Relaxed structures: Pm-3m CoAl(100) on Ia-3 Dy2O3(110)

19 cells of CoAl(100) on 2 of Dy2O3(110), with [013] along [1-1-1]; the film is strained by +3.4% and +1.4% in the plane and −0.9% along its normal. The learned potential PET-MAD placed the film on the substrate, for up to three pairs of terminations. DFT then relaxed up to 6 Å on each side of the interface, with the rest of the substrate held and the rest of the film rigid, and the same atoms of each slab alone.

The interface (Al95Co95Dy80O120), relaxed in r2SCAN+rVV10:
390
Lattice="9.1537 0 0 3.0512 17.2604 0 0 0 44.8" pbc="T T F"
O 5.145 0.819 6.782
Dy 1.732 5.115 6.825
O 5.414 7.994 6.793
O 2.094 9.449 6.782
Dy 7.834 13.746 6.825
O 11.516 16.624 6.793
O 3.921 5.131 6.864
O 10.023 13.761 6.864
Dy 4.372 2.923 7.027
O 8.72 5.513 6.99
Dy 7.404 7.255 7.043
Dy 10.474 11.553 7.027
O 5.668 14.143 6.99
Dy 4.353 15.885 7.043
O 2.042 3.065 7.114
O 8.145 11.695 7.114
Dy 7.298 1.181 7.204
O 6.482 3.267 7.178
Dy 4.247 9.812 7.204
O 3.431 11.897 7.178
Dy 4.388 6.594 8.408
O 8.396 8.537 8.412
Dy 10.49 15.224 8.408
O 5.345 17.167 8.412
O 2.034 6.392 8.538
O 8.136 15.023 8.538
O 8.664 2.267 8.696
Dy 7.659 4.277 8.662
Dy 10.652 8.612 8.728
O 5.612 10.897 8.696
Dy 4.607 12.907 8.662
Dy 7.601 17.242 8.728
O 6.594 6.322 8.816
O 3.543 14.952 8.816
Dy 1.683 2.012 9.014
Dy 7.786 10.642 9.014
O 6.784 0.093 9.063
O 4.015 2.174 9.054
O 3.733 8.723 9.063
O 10.118 10.804 9.054
Dy 7.825 7.393 10.429
Dy 4.774 16.023 10.429
O 6.587 3.245 10.477
O 4.064 5.603 10.454
O 3.535 11.875 10.477
O 10.166 14.234 10.454
Dy 7.806 1.363 10.64
O 8.679 5.253 10.56
Dy 4.755 9.993 10.64
O 5.628 13.883 10.56
O 2.048 3.466 10.726
Dy 1.725 5.671 10.656
O 8.15 12.096 10.726
Dy 7.827 14.301 10.656
O 0.847 0.788 10.816
O 9.987 7.826 10.799
O 6.949 9.418 10.816
O 6.936 16.456 10.799
Dy 4.392 3.39 10.878
Dy 10.495 12.021 10.878
O 3.904 8.624 12.191
O 10.006 17.254 12.191
Dy 7.431 4.454 12.27
O 6.83 6.708 12.279
Dy 4.38 13.084 12.27
O 3.779 15.338 12.279
O 3.779 1.839 12.422
O 9.881 10.47 12.422
Dy 1.526 2.158 12.511
Dy 4.577 6.473 12.511
Dy 7.628 10.788 12.511
Dy 10.679 15.103 12.511
O 8.427 2.476 12.599
O 5.375 11.106 12.599
O 2.324 6.237 12.742
O 8.427 14.867 12.742
O 5.25 4.321 12.83
Dy 1.722 8.491 12.751
O 11.353 12.951 12.83
Dy 7.825 17.121 12.751
Dy 7.825 0.94 14.138
Dy 4.774 9.57 14.138
O 2.199 3.51 14.214
O 8.301 5.114 14.225
O 8.301 12.14 14.214
O 5.25 13.744 14.225
O 0.997 0.856 14.302
O 7.099 9.486 14.302
Dy 4.38 2.958 14.379
Dy 7.431 7.273 14.379
Dy 10.483 11.589 14.379
Dy 4.38 15.904 14.379
O 5.628 1.086 14.544
O 5.106 7.374 14.534
O 9.629 7.698 14.456
O 2.576 9.716 14.544
O 11.208 16.004 14.534
O 6.577 16.328 14.456
Dy 1.329 5.533 14.62
Dy 7.431 14.163 14.62
O 5.375 4.233 15.928
O 2.324 12.863 15.928
O 8.157 2.113 16.016
Dy 1.329 2.297 16.007
O 5.106 10.743 16.016
Dy 7.431 10.927 16.007
Dy 4.577 0 16.248
Dy 7.628 4.315 16.248
O 2.576 6.612 16.159
Dy 1.526 8.63 16.248
Dy 4.577 12.945 16.248
O 8.679 15.242 16.159
O 3.526 2.018 16.336
O 9.629 10.648 16.336
Dy 4.774 6.334 16.488
O 7.099 6.518 16.479
Dy 10.876 14.964 16.488
O 4.048 15.148 16.479
O 9.881 4.397 16.567
O 6.83 13.028 16.567
Dy 4.774 3.097 17.875
Dy 10.876 11.727 17.875
O 5.628 0.932 18.04
O 0.997 1.256 17.962
O 9.629 7.545 17.951
O 2.576 9.563 18.04
O 7.099 9.887 17.962
O 6.577 16.175 17.951
Dy 7.825 1.357 18.116
Dy 1.722 5.672 18.116
Dy 4.774 9.987 18.116
Dy 7.825 14.302 18.116
O 5.106 7.774 18.193
O 11.208 16.404 18.193
O 6.955 3.516 18.271
O 3.904 5.12 18.281
O 3.904 12.146 18.271
O 10.006 13.75 18.281
Dy 7.431 7.691 18.357
Dy 4.38 16.321 18.357
O 0.81 4.312 19.649
O 3.791 2.378 19.747
Dy 10.456 8.77 19.72
O 9.879 11.019 19.713
O 6.951 12.966 19.657
Dy 4.4 0.156 19.754
Dy 1.52 2.176 19.934
O 6.805 6.193 19.921
O 3.791 14.771 19.896
Dy 4.562 6.463 19.988
Dy 7.64 10.807 19.95
Dy 10.686 15.14 19.982
O 2.294 6.778 20.088
O 8.438 15.447 20.071
O 8.427 1.929 20.23
Dy 7.796 4.221 20.217
O 5.395 10.507 20.221
Dy 4.802 12.766 20.193
O 8.279 8.655 20.376
O 5.25 17.243 20.39
Dy 1.684 5.209 21.619
O 2.165 9.442 21.621
Dy 7.861 13.946 21.645
O 5.343 0.824 21.697
O 3.988 5.142 21.739
O 10.171 13.861 21.718
O 5.175 7.725 21.752
Dy 10.566 11.678 21.79
O 11.452 16.472 21.784
O 2.05 3.016 21.902
Dy 4.384 2.975 21.864
O 8.197 11.787 21.881
O 3.631 11.914 21.897
Dy 4.427 15.81 21.859
O 6.607 3.438 21.975
O 8.618 5.517 21.996
Dy 7.361 7.379 22.001
O 5.643 13.963 22.029
Dy 4.338 9.723 22.12
Dy 7.495 1.319 22.197
O 1.928 6.302 23.517
Dy 4.211 6.548 23.493
Dy 10.541 8.589 23.509
O 8.274 15.128 23.521
Dy 10.491 15.29 23.465
O 5.423 16.84 23.523
Dy 1.703 1.697 23.633
O 8.807 2.523 23.649
O 8.346 8.68 23.575
Dy 4.818 12.664 23.609
Dy 7.689 4.456 23.67
O 5.669 10.558 23.674
Dy 7.658 17.258 23.671
O 3.853 2.137 23.81
Dy 7.899 10.801 23.769
O 10.181 10.935 23.767
O 6.509 6.468 24.004
O 3.516 8.624 23.954
O 7.011 0.201 24.079
O 3.19 14.134 24.107
Co 1.675 5.649 25.35
Co 8.128 15.063 25.5
Co 5.36 16.404 25.483
Co 8.533 0.008 25.616
Co 9.357 2.651 25.577
Co 8.745 8.868 25.615
Co 6.03 10.045 25.615
Co 9.999 11.497 25.576
Co 6.211 0.787 25.731
Co 3.484 1.829 25.684
Co 4.385 4.263 25.687
Co 7.787 6.43 25.659
Co 5.496 7.05 25.711
Co 2.822 8.128 25.719
Co 3.476 10.59 25.723
Co 7.161 12.777 25.679
Co 11.129 14.319 25.747
Co 4.24 13.757 25.775
Co 6.919 3.397 25.857
Al 2.298 3.598 26.742
Al 1.442 0.9 26.804
Al 8.868 4.59 26.797
Al 7.28 17.105 26.822
Al 3.482 6.19 26.861
Al 9.864 7.181 26.857
Al 10.737 9.787 26.938
Al 8.028 10.825 26.87
Al 5.278 11.816 26.894
Al 9.143 13.425 26.864
Al 6.204 14.541 26.886
Al 9.939 16.111 26.911
Al 6.138 5.28 27.014
Al 7.056 8.19 27.03
Al 4.476 8.943 27.044
Al 2.597 12.453 26.975
Al 3.553 15.575 26.969
Al 7.887 1.686 27.107
Al 5.171 2.54 27.076
Co 3.284 1.718 28.327
Co 0.572 2.676 28.316
Co 1.562 5.362 28.293
Co 7.989 6.285 28.349
Co 7.165 12.632 28.347
Co 8.114 15.293 28.311
Co 5.403 16.311 28.328
Co 6.04 0.752 28.392
Co 7.034 3.546 28.424
Co 4.261 4.421 28.367
Co 5.258 7.137 28.389
Co 2.537 8.039 28.357
Co 8.93 8.983 28.351
Co 6.207 9.953 28.381
Co 3.492 10.763 28.385
Co 9.898 11.664 28.355
Co 4.425 13.562 28.357
Co 10.88 14.405 28.361
Co 11.817 17.183 28.4
Al 1.466 0.835 29.711
Al 5.151 2.61 29.75
Al 2.424 3.533 29.699
Al 8.874 4.464 29.714
Al 3.393 6.243 29.724
Al 9.828 7.164 29.713
Al 7.093 8.083 29.747
Al 10.788 9.873 29.731
Al 8.055 10.812 29.725
Al 5.319 11.738 29.727
Al 2.595 12.607 29.734
Al 9.017 13.514 29.711
Al 6.279 14.444 29.711
Al 3.56 15.349 29.736
Al 9.972 16.221 29.727
Al 7.242 17.154 29.708
Al 7.891 1.722 29.77
Al 6.13 5.346 29.75
Al 4.366 8.972 29.756
Co 6.045 0.807 31.129
Co 3.316 1.716 31.129
Co 0.585 2.624 31.129
Co 7.009 3.533 31.129
Co 4.279 4.441 31.129
Co 1.549 5.349 31.129
Co 7.973 6.258 31.129
Co 5.243 7.166 31.129
Co 2.513 8.075 31.129
Co 8.936 8.983 31.129
Co 6.206 9.892 31.129
Co 3.476 10.8 31.129
Co 9.9 11.709 31.129
Co 7.17 12.617 31.129
Co 4.44 13.525 31.129
Co 10.863 14.434 31.129
Co 8.133 15.342 31.129
Co 5.403 16.251 31.129
Co 11.827 17.159 31.129
Al 1.469 0.807 32.524
Al 7.892 1.716 32.524
Al 5.162 2.624 32.524
Al 2.432 3.533 32.524
Al 8.856 4.441 32.524
Al 6.126 5.349 32.524
Al 3.396 6.258 32.524
Al 9.819 7.166 32.524
Al 7.089 8.075 32.524
Al 4.359 8.983 32.524
Al 10.783 9.892 32.524
Al 8.053 10.8 32.524
Al 5.323 11.709 32.524
Al 2.593 12.617 32.524
Al 9.017 13.525 32.524
Al 6.286 14.434 32.524
Al 3.556 15.342 32.524
Al 9.98 16.251 32.524
Al 7.25 17.159 32.524
Co 6.046 0.807 33.91
Co 3.316 1.716 33.91
Co 0.586 2.624 33.91
Co 7.01 3.533 33.91
Co 4.28 4.441 33.91
Co 1.55 5.35 33.91
Co 7.973 6.258 33.91
Co 5.243 7.167 33.91
Co 2.513 8.075 33.91
Co 8.937 8.983 33.91
Co 6.207 9.892 33.91
Co 3.477 10.8 33.91
Co 9.9 11.709 33.91
Co 7.17 12.617 33.91
Co 4.44 13.526 33.91
Co 10.864 14.434 33.91
Co 8.134 15.342 33.91
Co 5.404 16.251 33.91
Co 11.828 17.159 33.91
Al 1.468 0.808 35.278
Al 7.892 1.716 35.278
Al 5.162 2.624 35.278
Al 2.432 3.533 35.278
Al 8.856 4.441 35.278
Al 6.126 5.35 35.278
Al 3.396 6.258 35.278
Al 9.819 7.167 35.278
Al 7.089 8.075 35.278
Al 4.359 8.984 35.278
Al 10.783 9.892 35.278
Al 8.053 10.8 35.278
Al 5.323 11.709 35.278
Al 2.593 12.617 35.278
Al 9.016 13.526 35.278
Al 6.286 14.434 35.278
Al 3.556 15.343 35.278
Al 9.98 16.251 35.278
Al 7.25 17.16 35.278
Co 6.044 0.807 36.727
Co 3.314 1.716 36.727
Co 0.584 2.624 36.727
Co 7.008 3.533 36.727
Co 4.278 4.441 36.727
Co 1.548 5.35 36.727
Co 7.971 6.258 36.727
Co 5.241 7.167 36.727
Co 2.511 8.075 36.727
Co 8.935 8.983 36.727
Co 6.205 9.892 36.727
Co 3.475 10.8 36.727
Co 9.899 11.709 36.727
Co 7.168 12.617 36.727
Co 4.438 13.526 36.727
Co 10.862 14.434 36.727
Co 8.132 15.342 36.727
Co 5.402 16.251 36.727
Co 11.826 17.159 36.727
Al 1.466 0.809 38.01
Al 7.89 1.718 38.01
Al 5.16 2.626 38.01
Al 2.43 3.534 38.01
Al 8.854 4.443 38.01
Al 6.124 5.351 38.01
Al 3.394 6.26 38.01
Al 9.817 7.168 38.01
Al 7.087 8.077 38.01
Al 4.357 8.985 38.01
Al 10.781 9.894 38.01
Al 8.051 10.802 38.01
Al 5.321 11.71 38.01
Al 2.591 12.619 38.01
Al 9.014 13.527 38.01
Al 6.284 14.436 38.01
Al 3.554 15.344 38.01
Al 9.978 16.253 38.01
Al 7.248 17.161 38.01

The interface (Al95Co95Dy80O120), relaxed in r2SCAN+rVV10:
390
Lattice="9.1537 0 0 3.0512 17.2604 0 0 0 44.8" pbc="T T F"
O 3.824 2.335 6.639
O 0.855 4.252 6.577
O 9.926 10.965 6.639
O 6.957 12.883 6.577
Dy 4.31 0.214 6.764
O 6.643 5.915 6.795
O 2.444 6.97 6.835
Dy 10.412 8.844 6.764
O 3.592 14.545 6.795
O 8.546 15.6 6.835
Dy 1.538 2.22 6.944
Dy 7.64 10.85 6.944
Dy 4.603 6.518 6.973
Dy 10.706 15.148 6.973
O 8.491 1.954 7.147
Dy 7.912 4.162 7.122
O 5.439 10.584 7.147
Dy 4.861 12.792 7.122
O 2.265 0.017 7.186
O 8.367 8.647 7.186
Dy 1.72 5.336 8.289
Dy 7.823 13.966 8.289
O 5.244 7.819 8.527
O 11.347 16.449 8.527
O 5.242 0.812 8.588
O 4.033 5.219 8.566
Dy 7.441 7.254 8.602
O 2.191 9.442 8.588
O 10.135 13.849 8.566
Dy 4.39 15.884 8.602
Dy 4.401 2.991 8.678
Dy 10.503 11.621 8.678
O 6.592 3.377 8.823
O 8.688 5.39 8.824
O 3.541 12.008 8.823
O 5.636 14.021 8.824
Dy 7.465 1.255 8.929
O 2.08 3.1 8.863
Dy 4.414 9.885 8.929
O 8.183 11.73 8.863
O 8.42 8.53 10.239
O 5.369 17.16 10.239
O 2.052 6.427 10.314
O 8.154 15.057 10.314
Dy 4.372 6.618 10.358
Dy 10.475 15.248 10.358
O 8.691 2.306 10.503
O 5.64 10.936 10.503
Dy 4.572 0 10.59
Dy 7.641 4.323 10.578
O 6.577 6.33 10.642
Dy 10.674 8.63 10.59
Dy 4.59 12.954 10.578
O 3.526 14.96 10.642
Dy 1.731 2.022 10.806
O 4.048 2.21 10.806
Dy 7.834 10.652 10.806
O 10.151 10.84 10.806
O 6.841 0.073 10.901
O 3.79 8.703 10.901
Dy 7.825 7.412 12.203
Dy 4.774 16.043 12.203
O 6.577 3.23 12.279
O 4.048 5.572 12.289
O 3.526 11.86 12.279
O 10.151 14.202 12.289
Dy 7.825 1.357 12.444
O 8.679 5.248 12.367
Dy 1.722 5.672 12.444
Dy 4.774 9.987 12.444
O 5.628 13.878 12.367
Dy 7.825 14.302 12.444
O 2.054 3.459 12.52
O 8.157 12.089 12.52
O 0.852 0.805 12.609
O 10.006 7.831 12.598
O 6.955 9.435 12.609
O 6.955 16.462 12.598
Dy 4.38 3.375 12.685
Dy 10.483 12.006 12.685
O 3.904 8.624 13.993
O 10.006 17.254 13.993
Dy 7.431 4.454 14.072
O 6.83 6.708 14.081
Dy 4.38 13.084 14.072
O 3.779 15.338 14.081
O 3.779 1.839 14.224
O 9.881 10.47 14.224
Dy 1.526 2.158 14.312
Dy 4.577 6.473 14.312
Dy 7.628 10.788 14.312
Dy 10.679 15.103 14.312
O 8.427 2.476 14.401
O 5.375 11.106 14.401
O 2.324 6.237 14.544
O 8.427 14.867 14.544
O 5.25 4.321 14.632
Dy 1.722 8.491 14.553
O 11.353 12.951 14.632
Dy 7.825 17.121 14.553
Dy 7.825 0.94 15.94
Dy 4.774 9.57 15.94
O 2.199 3.51 16.016
O 8.301 5.114 16.026
O 8.301 12.14 16.016
O 5.25 13.744 16.026
O 0.997 0.856 16.104
O 7.099 9.486 16.104
Dy 4.38 2.958 16.181
Dy 7.431 7.273 16.181
Dy 10.483 11.589 16.181
Dy 4.38 15.904 16.181
O 5.628 1.086 16.346
O 5.106 7.374 16.335
O 9.629 7.698 16.258
O 2.576 9.716 16.346
O 11.208 16.004 16.335
O 6.577 16.328 16.258
Dy 1.329 5.533 16.422
Dy 7.431 14.163 16.422
O 5.375 4.233 17.73
O 2.324 12.863 17.73
O 8.157 2.113 17.818
Dy 1.329 2.297 17.809
O 5.106 10.743 17.818
Dy 7.431 10.927 17.809
Dy 4.577 0 18.049
Dy 7.628 4.315 18.049
O 2.576 6.612 17.961
Dy 1.526 8.63 18.049
Dy 4.577 12.945 18.049
O 8.679 15.242 17.961
O 3.526 2.018 18.138
O 9.629 10.648 18.138
Dy 4.774 6.334 18.29
O 7.099 6.518 18.281
Dy 10.876 14.964 18.29
O 4.048 15.148 18.281
O 9.881 4.397 18.369
O 6.83 13.028 18.369
Dy 4.779 3.105 19.65
Dy 10.878 11.727 19.686
O 0.997 1.222 19.775
O 9.631 7.491 19.752
O 2.553 9.535 19.82
O 7.082 9.947 19.807
O 6.595 16.203 19.763
O 5.628 0.958 19.852
Dy 7.812 1.346 19.861
Dy 1.76 5.631 19.904
Dy 4.745 9.978 19.894
Dy 7.84 14.303 19.908
O 11.226 16.405 19.933
O 5.098 7.752 20.028
O 6.934 3.642 20.093
O 3.943 5.124 20.136
Dy 7.408 7.739 20.122
O 3.904 12.122 20.096
O 10.023 13.745 20.109
Dy 4.385 16.3 20.134
O 3.698 2.359 21.446
O 0.903 4.232 21.473
Dy 10.496 8.637 21.52
O 9.855 10.93 21.53
O 6.926 13 21.531
Dy 4.402 0.144 21.599
O 3.831 14.68 21.715
O 8.505 15.507 21.727
O 8.323 2.147 21.818
O 6.83 6.319 21.787
Dy 10.719 15.204 21.829
Dy 1.444 2.013 21.874
Dy 4.541 6.482 21.9
O 2.321 6.678 21.855
Dy 7.585 10.831 21.894
Dy 7.842 4.326 22.046
O 8.301 8.691 21.983
O 5.364 10.539 21.979
O 5.319 17.187 22.06
Dy 4.747 12.71 22.171
O 11.697 16.854 22.923
Dy 1.699 5.04 23.319
Dy 7.845 14.161 23.347
Dy 4.443 3.071 23.37
Dy 4.173 9.637 23.506
Dy 4.454 15.851 23.479
Dy 7.525 1.337 23.568
Dy 7.452 7.562 23.563
Dy 10.348 11.244 23.592
O 5.322 1.093 23.742
O 6.505 3.816 23.73
O 1.897 9.129 23.714
O 3.83 5.159 23.779
O 5.111 7.686 23.807
O 3.289 11.733 23.796
O 10.043 14.495 23.835
O 2.337 2.679 23.853
O 9.077 6.094 23.896
O 8.419 12.117 23.917
O 5.657 13.708 23.968
Al 1.722 8.728 25.545
Al 6.386 4.074 25.614
Al 10.07 14.916 25.598
Al 5.24 1.226 25.671
Al 2.451 2.337 25.659
Al 8.968 3.149 25.661
Al 3.623 5.103 25.666
Al 9.638 6.005 25.73
Al 4.664 7.663 25.683
Al 8.092 9.62 25.746
Al 6.125 13.284 25.738
Al 7.16 15.992 25.698
Al 3.016 11.528 25.765
Al 8.777 12.296 25.766
Al 5.581 10.491 25.852
Al 8.138 0.4 26.103
Al 3.613 14.11 26.064
Al 4.627 16.927 26.098
Al 7.158 6.768 26.226
Co 4.414 3.192 26.9
Co 2.587 6.88 26.922
Co 10.034 10.55 26.933
Co 1.638 4.202 26.966
Co 3.616 9.526 26.969
Co 8.122 14.143 27.017
Co 7.092 2.253 27.08
Co 9.053 7.825 27.106
Co 10.886 13.146 27.076
Co 9.194 16.778 27.074
Co 3.436 0.562 27.169
Co 0.745 1.49 27.242
Co 8.055 4.931 27.195
Co 5.314 5.864 27.153
Co 6.318 8.647 27.235
Co 7.213 11.424 27.227
Co 4.573 12.302 27.253
Co 5.439 15.036 27.259
Co 11.884 15.846 27.251
Al 5.272 1.398 28.516
Al 2.564 2.371 28.523
Al 6.2 4.073 28.525
Al 3.459 5.022 28.477
Al 9.925 5.952 28.504
Al 4.426 7.737 28.514
Al 1.747 8.688 28.456
Al 8.174 9.6 28.54
Al 2.672 11.355 28.517
Al 9.091 12.296 28.525
Al 10.018 14.979 28.52
Al 7.337 15.946 28.534
Al 7.974 0.49 28.631
Al 8.956 3.214 28.555
Al 5.399 10.453 28.586
Al 6.387 13.227 28.592
Al 7.192 6.83 28.685
Al 3.621 14.077 28.653
Al 4.611 16.865 28.654
Co 7.087 2.302 29.95
Co 4.371 3.217 29.919
Co 1.651 4.138 29.922
Co 5.305 5.914 29.932
Co 2.599 6.85 29.905
Co 9.059 7.77 29.928
Co 3.553 9.553 29.928
Co 10.002 10.477 29.922
Co 10.924 13.183 29.938
Co 8.221 14.12 29.94
Co 9.176 16.827 29.939
Co 3.425 0.507 29.953
Co 0.685 1.42 29.972
Co 8.074 5.009 29.952
Co 6.29 8.661 29.965
Co 7.267 11.389 29.961
Co 4.52 12.274 29.966
Co 5.497 15.027 29.978
Co 11.893 15.915 29.965
Al 7.981 0.485 31.334
Al 5.251 1.393 31.334
Al 2.521 2.302 31.334
Al 8.944 3.21 31.334
Al 6.214 4.119 31.334
Al 3.484 5.027 31.334
Al 9.908 5.935 31.334
Al 7.178 6.844 31.334
Al 4.448 7.752 31.334
Al 1.718 8.661 31.334
Al 8.142 9.569 31.334
Al 5.411 10.478 31.334
Al 2.681 11.386 31.334
Al 9.105 12.294 31.334
Al 6.375 13.203 31.334
Al 3.645 14.111 31.334
Al 10.069 15.02 31.334
Al 7.338 15.928 31.334
Al 4.609 16.837 31.334
Co 3.404 0.485 32.729
Co 0.674 1.393 32.729
Co 7.098 2.302 32.729
Co 4.368 3.21 32.729
Co 1.637 4.119 32.729
Co 8.061 5.027 32.729
Co 5.331 5.935 32.729
Co 2.601 6.844 32.729
Co 9.025 7.752 32.729
Co 6.295 8.661 32.729
Co 3.565 9.569 32.729
Co 9.988 10.478 32.729
Co 7.258 11.386 32.729
Co 4.528 12.294 32.729
Co 10.952 13.203 32.729
Co 8.222 14.111 32.729
Co 5.492 15.02 32.729
Co 11.915 15.928 32.729
Co 9.185 16.837 32.729
Al 7.98 0.485 34.117
Al 5.25 1.394 34.117
Al 2.52 2.302 34.117
Al 8.944 3.211 34.117
Al 6.213 4.119 34.117
Al 3.483 5.027 34.117
Al 9.907 5.936 34.117
Al 7.177 6.844 34.117
Al 4.447 7.753 34.117
Al 1.717 8.661 34.117
Al 8.141 9.57 34.117
Al 5.41 10.478 34.117
Al 2.68 11.386 34.117
Al 9.104 12.295 34.117
Al 6.374 13.203 34.117
Al 3.644 14.112 34.117
Al 10.068 15.02 34.117
Al 7.338 15.929 34.117
Al 4.608 16.837 34.117
Co 3.404 0.486 35.483
Co 0.674 1.394 35.483
Co 7.098 2.303 35.483
Co 4.368 3.211 35.483
Co 1.638 4.119 35.483
Co 8.061 5.028 35.483
Co 5.331 5.936 35.483
Co 2.601 6.845 35.483
Co 9.025 7.753 35.483
Co 6.295 8.662 35.483
Co 3.565 9.57 35.483
Co 9.988 10.478 35.483
Co 7.258 11.387 35.483
Co 4.528 12.295 35.483
Co 10.952 13.204 35.483
Co 8.222 14.112 35.483
Co 5.492 15.021 35.483
Co 11.915 15.929 35.483
Co 9.185 16.837 35.483
Al 7.979 0.486 36.928
Al 5.249 1.394 36.928
Al 2.519 2.303 36.928
Al 8.943 3.211 36.928
Al 6.213 4.12 36.928
Al 3.483 5.028 36.928
Al 9.906 5.937 36.928
Al 7.176 6.845 36.928
Al 4.446 7.753 36.928
Al 1.716 8.662 36.928
Al 8.14 9.57 36.928
Al 5.41 10.479 36.928
Al 2.68 11.387 36.928
Al 9.104 12.296 36.928
Al 6.374 13.204 36.928
Al 3.643 14.112 36.928
Al 10.067 15.021 36.928
Al 7.337 15.929 36.928
Al 4.607 16.838 36.928
Co 3.402 0.485 38.166
Co 0.672 1.394 38.166
Co 7.096 2.302 38.166
Co 4.366 3.211 38.166
Co 1.636 4.119 38.166
Co 8.059 5.028 38.166
Co 5.329 5.936 38.166
Co 2.599 6.844 38.166
Co 9.023 7.753 38.166
Co 6.293 8.661 38.166
Co 3.563 9.57 38.166
Co 9.987 10.478 38.166
Co 7.256 11.387 38.166
Co 4.527 12.295 38.166
Co 10.95 13.203 38.166
Co 8.22 14.112 38.166
Co 5.49 15.02 38.166
Co 11.914 15.929 38.166
Co 9.184 16.837 38.166
